Relaxed structures from a DFT study of an O vacancy near the interface of Al2O3 on Si(001)

They can include metastable forms and reference structures, such as a clean host or a free molecule. Learned potentials proposed many of the starting structures, and made any amorphous part.

A reaction's end (Al54H4O92Si104), relaxed in HSE06:
254
Lattice="10.8885 0 0 0 10.8885 0 0.0498 0.3116 31.9149" pbc="T T T"
O 1.408 4.221 0.082
O 4.013 7.09 0.135
Si 0.203 5.28 0.543
Si 5.091 5.925 0.548
Si 5.992 10.41 0.521
Si 8.358 2.572 0.567
Si 10.679 0.449 0.694
Si 2.532 3.179 0.715
Si 3.017 8.241 0.743
Si 7.724 8.758 0.674
Si 1.358 6.947 1.819
Si 6.853 1.329 1.851
Si 9.539 4.161 1.897
Si 6.785 6.973 1.862
Si 9.482 9.701 1.898
Si 1.412 1.546 1.982
Si 4.09 4.334 1.982
Si 4.292 9.67 2.016
Si 2.829 0.154 3.245
Si 5.503 2.838 3.151
Si 8.185 5.591 3.177
Si 0.022 8.314 3.18
Si 10.878 2.856 3.336
Si 2.695 5.653 3.313
Si 8.196 0.138 3.356
Si 5.528 8.269 3.388
Si 6.838 4.216 4.547
Si 4.145 1.543 4.597
Si 1.372 4.248 4.646
Si 9.545 6.961 4.564
Si 1.406 9.673 4.554
Si 9.55 1.501 4.691
Si 4.09 6.956 4.676
Si 6.872 9.646 4.71
Si 5.479 5.563 5.948
Si 0.064 0.128 5.963
Si 5.484 0.169 5.98
Si 2.763 2.88 5.963
Si 8.178 2.895 5.976
Si 0.013 5.62 5.966
Si 2.738 8.34 5.978
Si 8.238 8.289 6.012
Si 1.408 1.504 7.322
Si 6.838 1.528 7.348
Si 4.123 4.231 7.321
Si 9.55 4.25 7.324
Si 6.838 6.928 7.326
Si 1.39 6.971 7.333
Si 4.11 9.693 7.324
Si 9.602 9.671 7.337
Si 2.761 0.149 8.688
Si 8.232 0.157 8.674
Si 0.026 2.871 8.664
Si 5.471 2.893 8.692
Si 2.771 5.6 8.668
Si 8.206 5.595 8.693
Si 0.054 8.33 8.703
Si 5.479 8.321 8.664
Si 4.114 1.519 10.026
Si 1.392 4.239 10.008
Si 6.849 4.241 10.047
Si 4.133 6.957 10.04
Si 9.566 6.977 10.033
Si 6.862 9.68 10.014
Si 9.57 1.517 10.064
Si 1.41 9.684 10.065
Si 5.526 0.192 11.346
Si 0.05 0.152 11.428
Si 2.725 2.858 11.361
Si 8.182 2.874 11.414
Si 0.044 5.615 11.36
Si 5.54 5.639 11.404
Si 2.763 8.301 11.401
Si 8.21 8.325 11.396
Si 4.151 4.208 12.627
Si 4.185 9.695 12.645
Si 9.541 4.293 12.704
Si 1.388 1.532 12.794
Si 6.839 1.508 12.807
Si 1.381 6.942 12.766
Si 6.906 6.987 12.824
Si 9.558 9.672 12.773
Si 2.828 5.531 13.979
Si 2.852 11.007 14.017
Si 5.425 2.91 14.095
Si 10.821 2.934 14.075
Si 10.87 8.278 14.146
Si 5.544 8.448 14.076
Si 8.22 0.142 14.168
Si 8.281 5.604 14.203
Si 4.161 6.986 15.228
Si 1.452 4.194 15.337
Si 1.437 9.683 15.322
Si 4.128 1.482 15.476
Si 9.461 1.626 15.533
Si 6.801 4.255 15.471
Si 6.858 9.737 15.61
Si 9.601 6.948 15.697
Si 0.483 0.612 16.412
Si 2.189 2.286 16.524
Si 5.684 5.947 16.645
Si 2.681 8.147 16.57
Si 5.921 0.697 16.808
Si 7.589 2.497 16.831
Si 0.548 5.799 16.759
Si 7.96 8.149 17.014
O 1.583 7.03 17.135
O 6.808 6.986 17.291
O 3.581 8.77 17.734
H 4.925 5.383 17.778
H 0.313 0.288 17.869
O 2.213 2.374 18.19
O 0.514 5.028 18.217
O 8.466 8.79 18.403
O 5.737 0.593 18.475
O 7.609 2.75 18.491
Al 1.809 0.879 19.336
Al 1.168 3.604 19.276
Al 7.236 1.113 19.409
Al 3.414 8.763 19.447
O 8.908 0.561 19.498
O 1.8 9.999 19.458
O 2.577 4.68 19.641
Al 1.207 6.051 19.741
O 0.476 2.008 19.768
O 7.868 5.572 19.786
O 5.308 7.704 19.812
O 5.524 4.673 19.883
Al 8.647 9.648 19.95
O 2.221 7.541 20.012
Al 6.244 6.27 20.073
O 10.683 7.166 20.077
Al 7.253 3.768 20.174
Al 4.853 0.684 20.39
O 3.156 1.306 20.402
Al 0.842 8.736 20.419
O 4.397 9.858 20.433
O 6.196 2.088 20.48
O 6.984 10.371 20.493
Al 9.881 1.567 20.599
O 0.328 4.639 20.58
Al 9.076 6.609 20.614
Al 3.97 4.456 20.65
O 10.217 9.643 20.792
O 8.796 2.933 20.939
Al 5.901 8.986 20.89
O 8.108 8.116 21.036
O 4.2 3.175 21.835
O 6.203 6.472 21.852
O 3.446 5.567 22.019
O 10.551 0.911 22.096
Al 3.054 1.818 22.124
O 6.909 3.99 22.076
O 9.083 5.681 22.149
O 1.378 9.152 22.147
O 5.014 0.818 22.236
Al 10.518 4.622 22.16
Al 5.816 2.51 22.346
O 1.698 3.076 22.393
Al 10.664 10.007 22.558
O 6.147 9.164 22.693
Al 8.375 3.082 22.816
Al 4.727 6.486 22.776
Al 8.215 8.398 22.843
O 7.369 1.647 22.972
Al 2.276 4.629 22.984
Al 6.667 10.913 22.984
Al 7.237 5.539 23.106
O 0.811 5.634 23.073
O 10.003 8.247 23.15
O 10.128 3.223 23.185
O 3.997 7.975 23.245
O 2.138 0.819 23.253
Al 0.553 1.928 23.339
O 8.338 10.151 23.308
Al 2.431 8.733 23.445
O 7.669 7.133 23.947
O 5.506 5.563 24.043
Al 0.047 7 23.983
O 5.348 2.741 24.15
O 8.052 4.319 24.241
Al 4.964 9.176 24.297
O 10.816 10.632 24.3
O 3.015 4.169 24.5
O 1.483 7.818 24.621
O 5.764 10.784 24.595
O 3.182 9.739 24.736
Al 4.771 4.229 24.808
Al 9.173 10.392 24.875
Al 2.011 0.388 25.02
Al 5.027 1.358 25.163
O 0.997 2.086 25.168
O 10.284 6.114 25.357
O 3.359 1.515 25.623
Al 8.884 5.036 25.579
Al 7.393 7.646 25.636
O 5.702 8.25 25.641
O 8.583 8.969 25.743
Al 2.311 3.095 25.832
O 8.538 0.526 26.209
Al 2.003 8.43 26.242
O 7.723 6.061 26.427
O 1.426 10.206 26.475
O 4.523 4.333 26.565
O 5.81 1.922 26.652
O 1.851 4.845 26.662
O 9.867 4.189 26.803
O 3.465 7.413 26.786
Al 0.272 5.724 26.942
Al 3.413 5.684 27.113
Al 7.336 1.307 27.197
O 0.796 7.495 27.208
Al 5.2 8.086 27.43
Al 8.221 9.709 27.382
O 2.756 2.815 27.708
O 7.222 8.247 27.681
Al 4.723 2.838 27.756
Al 0.397 10.821 27.786
Al 9.653 2.949 27.99
O 9.924 9.691 27.992
O 7.943 2.614 28.161
Al 7.604 6.549 28.158
O 10.609 1.499 28.327
O 5.64 6.5 28.263
O 7.056 10.84 28.258
O 4.687 9.402 28.385
O 9.421 6.862 28.532
Al 10.631 8.102 28.508
O 0.484 5.206 28.699
Al 1.89 4.171 28.771
O 4.414 1.326 28.852
O 3.318 5.231 28.875
Al 2.686 1.513 28.971
O 5.608 3.745 29.013
O 1.781 10.916 28.968
Al 5.447 10.72 29.153
O 7.953 5.194 29.282
Al 5.004 5.372 29.445
Al 7.302 3.602 29.542
Al 9.795 5.384 29.628
O 9.867 3.482 29.677
O 1.624 2.698 29.85
O 0.548 8.57 29.906
Al 10.845 2.07 30.178
Al 1.378 9.927 30.41
O 5.705 10.873 30.867
O 0.381 0.435 31.047
O 5.528 5.578 31.052
O 7.534 3.154 31.172
O 10.263 5.984 31.18
H 8.192 8.692 31.206
H 3.37 2.856 31.538
O 2.589 9.606 31.54
O 9.782 1.994 31.901
